PbAlAsSe (P4/mmm)

PbAlAsSe was built from SnAlAsSe (P4/mmm; itself a randomly generated crystal) by replacing Sn by Pb.

Method
We optimised the atoms and lattice with plane-wave PBE in VASP, keeping the symmetry. For comparison we relaxed it with the machine-learned potential PET-OMat-S, r2SCAN (VASP) and PBEsol (GPAW).

Computing times, on virtual CPUs of a shared server
Method | k-points | One run
PBE (VASP) | 9×9×6 | not given
PBEsol (GPAW) | 9×9×6 | 66 s on 2 CPUs
r2SCAN (VASP) | 9×9×6 | not given
PET-OMat-S | n/a | under 1 s on 1 CPU
One run is the wall time to compute the 4-atom cell from scratch, at fixed geometry with those k-points, plus any analysis of its bands, orbitals and charges, which differs between methods.

A machine-learned potential finds that this structure, once disturbed, distorts and gains at least 142 meV per atom. The density of states is a broadened average over interpolated bands, and can be 20% or more from the value at the Fermi level itself. PBE: This metal's shear constants change too much with the k-mesh or smearing to give. The Fermi velocity is from interpolated bands, which at times puts it 10 to 20% too low.

Properties
Formation energy (eV/atom): PBE gives −0.171, PET-OMat-S gives −0.158, r2SCAN gives −0.245, PBEsol gives −0.188
Volume per atom (Å³): PBE gives 24.47, PET-OMat-S gives 24.53, r2SCAN gives 23.89, PBEsol gives 23.28
Bulk modulus (GPa): PBE gives 57, PET-OMat-S gives 56
Density of states at E_F (states/eV per atom): PBE gives 0.24, r2SCAN gives 0.21, PBEsol gives 0.23
Highest phonon at Γ (cm⁻¹): PBE gives 176, PET-OMat-S gives 180
Mean Fermi velocity (10⁵ m/s): PBE gives 9.8, r2SCAN gives 10.7, PBEsol gives 10.1

It has no band gap in PBE.

Stability
At 0 K, PBE finds it unstable, with imaginary vibration at the zone centre (down to 108i cm⁻¹).

Structure
The crystal is tetragonal (P4/mmm). Its primitive cell in POSCAR format:
PbAlAsSe
1.0
4.1236 0 0
0 4.1236 0
0 0 5.7558
Al As Se Pb
1 1 1 1
Direct
0 0 0
0.5 0.5 0
0 0 0.5
0.5 0.5 0.5